Relaxed structures: amorphous Zn72Hf14Si14 oxide

A learned potential made each cell by melting and quenching, and DFT then relaxed it at 0 K.

A cell of the glass, with its volume free (Hf6O55Si6Zn31), relaxed in r2SCAN+rVV10:
98
Lattice="10.5992 0 0 0 10.5992 0 0 0 10.5992" pbc="T T T"
O 5.567 5.123 0.298
Zn 7.679 8.142 0.321
Zn 5.393 10.549 0.333
Zn 1.379 4.485 0.434
Zn 3.957 2.392 0.477
Zn 9.14 3.047 0.495
Zn 2.416 8.929 0.557
Si 8.634 0.013 0.685
O 7.227 3.087 0.751
O 8.483 6.186 0.837
O 2.108 2.612 0.863
O 9.343 9.166 0.872
O 5.99 7.623 1.078
O 4.084 9.403 1.321
O 5.074 1.346 1.597
Hf 10.155 7.331 1.603
Zn 6.811 5.747 1.689
O 0.513 5.435 1.935
O 1.358 8.087 1.925
O 8.24 0.552 2.198
Si 5.018 8.378 2.162
O 9.823 3.14 2.301
Zn 6.667 2.156 2.352
Zn 2.149 2.282 2.823
O 4.144 7.269 2.953
O 0.941 0.701 3.116
Si 10.538 4.387 3.072
O 8.787 7.707 3.102
O 5.896 9.394 3.096
Zn 9.724 1.4 3.209
Zn 7.858 9.354 3.335
Zn 4.521 0.324 3.517
O 6.752 5.416 3.467
Zn 2.338 7.887 3.536
O 3.743 2.12 3.814
O 1.25 3.738 3.823
O 2.932 9.807 4.128
O 6.656 2.467 4.177
O 9.644 5.13 4.166
Zn 5.107 6.118 4.197
Si 1.543 0.012 4.489
Hf 8.103 6.348 4.734
O 9.351 1.811 5.026
O 4.264 4.685 5.139
Zn 2.375 4.941 5.052
O 1.905 6.825 5.094
O 6.2 7.448 5.238
O 0.637 9.435 5.154
O 7.928 9.945 5.169
Hf 4.899 2.789 5.281
O 5.468 0.549 5.41
O 1.662 1.199 5.598
Zn 0.363 2.679 5.58
Zn 5.901 9.288 5.594
Hf 7.508 1.29 5.664
O 9.293 7.416 5.928
Zn 9.543 9.279 6.078
Zn 2.073 8.484 6.229
O 7.396 5.389 6.343
Zn 0.264 6.424 6.38
O 1.321 4.153 6.481
O 6.497 2.771 6.723
Zn 5.943 6.492 6.959
O 3.953 2.421 7.121
Zn 2.542 1.047 7.334
Zn 8.037 3.891 7.265
O 3.127 9.738 7.278
O 9.532 2.67 7.631
O 5.599 8.743 7.592
O 7.362 0.557 7.679
O 1.337 7.491 7.732
O 9.907 5.375 7.771
O 9.514 9.633 8.048
Zn 5.629 1.51 8.07
O 4.591 5.819 8.148
Zn 3.89 3.99 8.242
Hf 0.569 3.768 8.281
Zn 7.491 9.262 8.28
Zn 9.25 0.935 8.357
Si 4.26 9.312 8.368
O 1.414 1.969 8.622
Zn 2.753 6.561 8.563
Zn 0.369 8.703 8.97
O 4.642 0.107 9.147
O 7.433 7.378 9.108
O 7.476 4.434 9.165
O 2.261 4.747 9.275
Hf 8.98 5.969 9.411
O 3.815 8.118 9.44
O 5.178 2.924 9.588
Zn 5.388 6.786 9.765
O 1.434 9.95 9.972
O 10.204 4.243 10.09
O 10.443 7.166 10.143
Si 6.367 3.889 10.21
Zn 1.169 1.15 10.348
O 9.53 1.135 10.483
O 7.267 10.187 10.469

A cell of the glass, with its volume free (Hf6O55Si6Zn31), relaxed in r2SCAN+rVV10:
98
Lattice="10.5934 0 0 0 10.5934 0 0 0 10.5934" pbc="T T T"
Si 8.702 7.693 0.091
Zn 2.9 4.722 0.214
O 4.715 5.568 0.226
Zn 4.038 10.55 0.157
Zn 5.87 3.933 0.264
O 5.932 10.343 0.271
Hf 10.097 10.365 0.251
O 1.84 6.412 0.378
O 3.548 8.485 0.452
Si 1.989 8.016 0.613
O 3.129 2.789 0.735
O 0.086 3.77 0.772
O 8.635 0.947 1.084
Zn 0.258 5.751 1.388
O 8.88 8.651 1.396
O 0.615 0.858 1.549
Zn 6.752 0.805 1.599
O 5.632 7.77 1.685
O 5.807 2.611 1.805
O 3.598 0.209 2.003
Hf 9.767 2.443 1.95
O 1.462 8.37 2.111
Zn 4.775 6.118 2.188
Zn 3.761 2.129 2.392
O 8.191 3.504 2.389
Zn 4.664 9.245 2.516
Zn 7.277 8.441 2.618
Zn 1.848 10.233 2.615
Si 6.685 3.453 2.949
O 3.147 5.466 2.894
O 6.098 4.935 3.02
O 6.385 10.208 3.139
O 0.222 6.093 3.237
Zn 2.057 6.96 3.385
O 10.488 2.695 3.735
O 3.542 8.385 3.894
O 7.551 7.361 4.146
O 3.222 2.404 4.21
O 6.666 2.527 4.301
Zn 9.287 6.733 4.258
Zn 0.159 4.503 4.382
O 1.424 10.519 4.411
Zn 3.4 4.396 4.492
Zn 1.254 1.782 4.605
Zn 6.197 6.191 4.649
Zn 6.207 0.64 4.654
O 8.941 4.775 5.086
Zn 8.088 3.052 5.534
O 1.69 4.707 5.472
O 4.987 5.017 5.492
Si 3.923 8.563 5.452
Zn 0.946 9.15 5.49
O 10.21 7.805 5.605
O 5.35 7.911 5.788
Zn 3.362 1.441 5.94
O 3.881 10.127 6.014
O 2.622 7.775 6.149
O 8.926 1.387 6.307
O 6.324 0.622 6.543
O 1.358 2.007 6.584
Si 7.87 0.389 7.047
Zn 8.913 5.033 6.957
O 8.249 9.415 6.959
O 3.703 2.964 7.096
Zn 6.717 7.851 7.125
O 7.124 3.904 7.15
Hf 1.638 3.901 7.3
Hf 5.076 4.496 7.378
O 0.583 9.757 7.428
Zn 10.572 1.086 7.54
Hf 9.883 8.11 7.517
O 3.108 5.484 7.625
Si 2.494 6.981 7.623
O 8.334 6.746 7.671
Zn 4.897 10.259 7.704
O 10.289 4.138 7.953
O 0.907 6.956 7.961
O 5.627 6.196 8.38
O 7.868 0.868 8.627
O 3.318 7.946 8.632
O 5.87 8.871 8.601
Zn 7.264 2.686 8.737
Zn 2.095 9.644 8.652
O 3.502 0.396 8.939
O 5.375 3.183 9.138
Zn 7.369 5.685 9.09
Zn 3.643 2.362 9.159
O 2.084 3.646 9.268
O 0.125 1.097 9.503
O 9.067 8.88 9.529
Zn 7.208 9.89 9.578
Zn 9.747 4.437 9.764
O 7.806 4.076 10.022
Hf 5.107 7.489 10.056
O 7.188 7.242 10.345
O 1.101 9.065 10.298
Zn 1.367 2.296 10.562
O 9.626 6.378 10.578

A cell of the glass, with its volume free (Hf6O55Si6Zn31), relaxed in r2SCAN+rVV10:
98
Lattice="10.6007 0 0 0 10.6007 0 0 0 10.6007" pbc="T T T"
O 10.513 5.068 0.217
O 7.604 2.84 0.292
Zn 2.431 8.738 0.446
Si 1.436 5.404 0.703
O 1.513 7.046 0.753
Zn 10.131 7.103 0.802
Zn 7.952 9.311 0.941
Zn 2.82 1.935 0.959
Zn 5.725 2.547 1.01
Hf 9.514 3.243 0.956
Zn 10.542 0.417 1.103
O 4.543 0.934 1.106
O 0.834 2.294 1.095
O 5.277 7.754 1.357
Zn 7.653 6.077 1.913
O 8.726 7.764 1.933
O 6.761 10.355 1.996
O 9.116 1.694 2.174
O 3.067 9.306 2.186
O 8.893 4.66 2.264
O 1.564 4.958 2.264
Hf 4.906 9.975 2.693
O 0.021 10.108 2.814
O 2.951 2.386 2.898
O 6.226 2.864 2.858
Zn 1.229 3.167 2.928
Zn 7.383 1.281 2.989
O 6.166 5.533 3.047
Zn 4.85 6.988 3.124
Zn 9.631 8.537 3.512
Zn 1.712 9.4 3.507
Zn 1.708 6.28 3.559
Zn 9.92 1.196 3.922
Si 6.179 4.128 3.869
O 4.499 0.635 4.149
O 5.457 8.629 4.073
O 10.455 3.082 4.225
Zn 9.249 4.612 4.161
O 0.765 7.776 4.184
O 3.436 6.496 4.263
O 7.873 1.006 4.85
Hf 3.509 2.379 4.792
O 4.867 3.917 4.823
O 7.453 4.115 4.917
O 8.423 8.328 5.126
O 2.353 4.12 5.269
O 10.433 10.597 5.404
O 9.696 5.931 5.484
O 2.338 9.695 5.542
Zn 6.273 7.874 5.641
O 1.809 1.658 5.8
Zn 4.38 10.234 5.817
Zn 8.595 10.19 5.907
Zn 0.666 3.389 5.982
Hf 3.693 5.489 6.004
Si 1.244 0.19 6.133
Zn 7.648 2.429 6.09
Zn 1.427 7.857 6.062
O 5.563 6.17 6.169
Si 9.166 7.263 6.198
O 4.348 1.499 6.597
Zn 7.052 5.105 6.712
O 9.389 2.748 6.847
O 10.307 8.098 7.047
O 5.36 9.073 6.99
O 2.79 6.984 7.055
O 7.895 6.941 7.202
O 6.56 3.341 7.499
O 1.033 10.507 7.724
O 3.78 4.202 7.759
O 8.492 10.232 7.826
O 0.61 4.109 7.89
Zn 3.973 8.106 8.068
Hf 4.895 2.454 8.223
Si 9.726 3.517 8.224
Zn 6.685 9.743 8.171
O 8.614 4.696 8.557
Zn 2.101 3.519 8.822
Hf 10.11 9.517 8.855
O 6.128 0.932 9.021
Zn 8.512 6.556 9.014
Zn 2.309 0.257 9.155
O 3.096 1.958 9.426
O 4.836 6.896 9.388
O 9.712 2.507 9.497
Zn 4.157 5.161 9.503
O 3.579 9.394 9.516
Zn 8.007 1.312 9.644
Zn 7.04 4.199 9.606
O 9.662 7.817 9.705
O 5.244 3.644 10.047
O 6.551 8.846 10.001
O 0.982 9.942 10.32
Zn 5.083 10.396 10.255
O 2.533 4.671 10.394
O 9.032 10.453 10.405
O 7.086 6.244 10.534
Si 5.891 7.416 10.505

A cell of the glass, with its volume free (Hf6O55Si6Zn31), relaxed in r2SCAN+rVV10:
98
Lattice="10.5792 0 0 0 10.5792 0 0 0 10.5792" pbc="T T T"
Zn 9.841 5.828 0.105
Zn 5.515 0.947 0.195
O 6.271 5.979 0.156
O 9.904 10.357 0.322
Hf 3.175 8.302 0.508
O 6.858 2.329 0.645
O 2.971 6.407 0.797
Zn 1.863 4.847 0.891
O 3.892 0.721 1.162
O 3.37 3.618 1.22
Hf 2.288 1.934 1.442
O 8.452 5.256 1.381
O 0.591 3.077 1.521
Zn 7.526 9.323 1.606
Si 6.986 5.935 1.666
O 0.727 8.364 1.765
O 4.497 8.768 1.838
Si 10.502 9.849 1.759
O 0.41 5.778 1.983
O 1.123 0.245 2.227
O 6.99 7.464 2.27
Zn 7.08 2.998 2.497
O 6.184 4.831 2.523
Zn 9.93 4.115 2.619
Zn 4.422 4.142 2.698
O 9.192 9.608 2.679
Si 0.712 7.103 2.846
Zn 4.729 0.713 2.911
O 6.509 10.388 3.004
O 8.712 2.796 3.36
O 2.685 1.918 3.537
O 5.384 2.46 3.548
O 2.195 7.13 3.517
Hf 5.474 8.543 3.508
Zn 2.208 10.525 3.836
O 3.107 4.743 4.047
O 4.766 6.809 4.137
O 10.238 7.238 4.097
O 4.064 9.937 4.289
Si 3.28 6.315 4.442
Zn 8.942 8.635 4.376
O 0.303 4.245 4.522
Zn 7.286 0.156 4.754
O 7.067 8.613 4.899
Zn 9.494 2.668 5.047
Hf 2.011 3.207 5.007
O 1.301 9.364 5.093
O 0.616 1.669 5.233
Si 5.503 2.606 5.177
Zn 10.071 5.675 5.434
O 6.626 3.695 5.477
O 9.011 10.39 5.606
O 5.896 1.126 5.834
O 4.082 3.002 5.891
O 2.932 6.623 5.989
Zn 1.334 7.725 5.985
Zn 3.979 10.25 6.228
O 8.448 6.254 6.292
Hf 0.43 0.028 6.365
Zn 6.455 7.617 6.409
O 8.858 3.142 6.903
O 1.829 3.669 6.969
O 0.483 6.395 7.033
O 4.86 8.786 7.023
Hf 7.334 4.745 7.061
O 5.707 5.934 7.094
O 2.389 0.405 7.169
Zn 4.399 4.239 7.411
Zn 8.373 9.711 7.404
Zn 4.069 7.104 7.624
O 10.27 9.092 7.621
Zn 5.988 1.547 7.826
O 10.49 1.32 7.936
Zn 9.475 7.101 7.856
Zn 1.784 2.175 8.05
O 7.869 0.895 8.095
Si 9.051 2.032 8.067
Zn 1.544 5.228 8.148
O 7.311 8.302 8.113
O 6.064 3.42 8.28
O 3.459 5.417 8.587
O 4.826 0.5 8.941
O 8.108 5.181 8.914
Zn 5.72 9.267 8.917
Zn 2.925 0.163 9.148
Zn 7.476 6.978 9.53
O 9.004 2.579 9.615
O 4.433 7.933 9.602
Zn 0.037 9.071 9.556
O 0.678 4.794 9.834
O 9.438 7.487 9.808
O 1.917 1.817 9.936
O 1.912 9.325 9.908
Zn 7.201 3.814 10
Zn 0.211 2.931 10.216
Zn 4.428 5.865 10.184
O 6.907 10.059 10.547
Zn 8.26 0.91 10.552

A cell of the glass, with its volume free (Hf6O55Si6Zn31), relaxed in r2SCAN+rVV10:
98
Lattice="10.5808 0 0 0 10.5808 0 0 0 10.5808" pbc="T T T"
O 9.451 4.411 0.038
Zn 7.145 8.24 0.199
O 2.685 2.793 0.255
Zn 6.277 0.541 0.385
O 1.732 5.258 0.369
O 7.892 6.431 0.496
O 6.414 2.541 0.579
O 2.087 8.439 0.646
Zn 3.884 9.011 0.836
Zn 10.425 0.214 0.941
Zn 8.345 2.903 0.944
O 5.348 7.756 0.925
Zn 3.063 1 0.993
Si 2.367 4.061 1.234
Si 8.968 5.461 1.223
Zn 1.297 6.925 1.401
O 3.846 4.619 1.828
O 1.45 0.51 1.937
O 9.043 1.431 1.91
O 10.115 6.368 1.905
Zn 5.178 2.838 1.99
O 9.182 9.462 1.973
O 6.703 0.129 2.335
O 1.381 3.553 2.432
O 8.535 4.387 2.409
Si 8.327 0.146 2.631
O 3.766 1.71 2.759
O 3.929 9.542 2.835
Zn 5.277 8.166 2.888
Zn 1.994 9.442 3.04
Zn 9.726 7.946 3.09
Si 4.45 5.122 3.342
O 5.518 6.317 3.277
Zn 10.206 4.175 3.424
O 1.136 7.749 3.403
Zn 5.151 0.376 3.605
Hf 1.8 1.817 3.593
O 5.353 3.797 3.683
O 3.142 5.639 4.114
O 8.59 0.142 4.224
O 1.323 0.078 4.539
O 8.549 7.566 4.541
O 0.173 2.67 4.645
O 6.016 8.849 4.615
Zn 6.876 3.429 4.801
Zn 6.561 6.876 4.866
O 0.212 5.303 4.989
O 2.658 2.847 5.113
Hf 1.817 6.751 5.1
O 5.655 1.422 5.243
Zn 7.898 9.207 5.287
Zn 9.597 1.262 5.434
O 7.401 5.211 5.408
Zn 9.113 6.042 5.649
O 2.869 8.326 5.674
Zn 4.56 9.306 5.768
O 8.159 2.547 5.916
O 3.393 0.278 6.268
Hf 4.125 2.208 6.345
Hf 1.143 3.757 6.263
Hf 1.596 9.868 6.404
O 0.489 8.004 6.519
O 4.796 4.052 6.594
Zn 6.97 1.101 6.673
O 2.154 5.429 6.685
O 5.394 6.821 6.733
O 7.945 10.052 6.943
O 0.003 0.527 6.984
Zn 6.363 5.049 7.019
Zn 3.813 5.512 7.626
O 9.127 6.492 7.572
O 2.292 2.595 7.681
Zn 8.713 3.217 7.722
O 5.229 9.344 7.661
O 10.521 3.795 7.873
Si 10.327 7.527 7.926
Si 5.294 7.79 8.055
O 4.813 1.849 8.31
O 2.157 9.99 8.431
Zn 1.082 1.303 8.536
O 7.715 1.701 8.53
O 7.345 4.386 8.493
Zn 4.062 0.024 8.585
Hf 8.827 10.526 8.693
O 3.88 7.336 8.813
O 9.795 8.764 8.784
O 0.828 6.763 8.881
Zn 3.492 3.171 9.132
Zn 7.979 6.064 9.11
O 6.48 7.349 9.06
Zn 6.222 2.974 9.212
Zn 2.117 8.205 9.305
O 4.594 4.719 9.353
Zn 0.404 4.917 9.431
O 10.296 0.917 9.777
O 7.57 9.972 10.166
Zn 4.889 6.257 10.399
O 4.399 0.098 10.555

A cell of the glass, with its volume free (Hf6O55Si6Zn31), relaxed in r2SCAN+rVV10:
98
Lattice="10.5195 0 0 0 10.5195 0 0 0 10.5195" pbc="T T T"
Zn 9.733 1.034 0.105
O 6.851 7.78 0.32
Zn 1.777 3.847 0.531
O 4.505 9.053 0.513
O 6.227 1.531 0.551
O 0.902 5.706 0.61
O 3.539 1.037 0.914
O 3.376 6.531 0.898
Zn 4.772 4.774 1.157
Hf 8.304 8.783 1.43
Zn 5.211 0.108 1.621
Zn 7.944 5.26 1.729
O 9 1.897 1.761
O 0.974 2.562 1.811
O 2.194 9.546 1.899
O 3.25 4.032 1.99
Zn 7.114 2.282 2.063
Zn 3.541 8.063 2.069
O 6.396 4.241 2.24
O 10.016 9.55 2.16
O 7.137 10.106 2.273
Zn 2.832 2.161 2.367
O 9.564 4.366 2.449
O 8.683 6.955 2.354
Si 10.084 2.833 2.537
Zn 0.194 5.94 2.538
Si 0.894 9.188 2.837
O 1.003 7.605 3.187
O 4.754 10.042 3.529
Zn 3.111 5.249 3.565
O 3.933 7.068 3.663
O 6.786 1.99 3.999
Zn 6.009 3.923 4.11
O 1.26 5.13 4.148
O 10.143 2.482 4.172
Zn 7.981 6.839 4.213
O 6.742 8.316 4.233
Zn 3.048 0.059 4.324
O 2.625 1.938 4.335
O 1.123 10.001 4.261
Hf 6.872 10.425 4.31
O 4.191 3.995 4.71
Hf 4.843 8.32 4.898
Zn 0.931 6.872 5.017
O 8.724 0.097 5.102
Zn 8.429 2.305 5.086
O 6.78 5.457 5.085
Zn 0.174 0.806 5.265
Zn 0.741 3.76 5.436
O 9.463 7.246 5.437
Si 3.474 2.77 5.503
Zn 9.391 9.057 6.024
O 3.435 9.538 5.952
O 5.973 9.937 6.042
O 4.537 1.735 6.158
O 5.032 6.995 6.402
Si 6.093 5.747 6.548
O 7.838 3.098 6.635
O 2.417 3.281 6.645
O 2.021 7.092 6.569
O 0.266 1.786 6.889
O 10.277 4.622 6.856
Zn 9.051 6.113 7.014
Zn 1.85 9.025 7.003
Zn 6.058 2.731 7.076
O 5.221 4.533 7.196
O 0.074 9.425 7.425
Hf 4.669 10.492 7.525
O 7.258 6.172 7.592
Zn 1.045 5.82 7.685
Zn 9.359 2.93 7.825
Zn 3.659 7.233 7.834
Hf 1.564 2.175 8.417
O 5.718 1.498 8.489
O 3.35 9.057 8.499
O 3.127 0.892 8.602
Zn 4.035 4.63 8.735
O 10.014 6.716 8.679
O 5.99 9.49 8.917
O 2.501 5.969 9.008
Zn 10.153 8.608 9.136
O 5.076 6.978 9.231
O 8.489 1.903 9.319
O 0.323 3.475 9.342
Zn 7.216 0.43 9.453
Zn 6.752 5.921 9.482
O 2.96 3.276 9.588
Zn 9.942 5.142 9.834
O 0.95 0.68 9.861
Zn 4.54 2.13 10.034
Zn 7.2 3.152 10.008
O 5.542 4.248 9.984
Si 5.565 8.323 9.985
O 1.505 8.189 10.226
O 8.853 9.667 10.203
O 8.135 4.885 10.35
Hf 2.567 10.07 10.25
Si 2.082 6.67 10.459
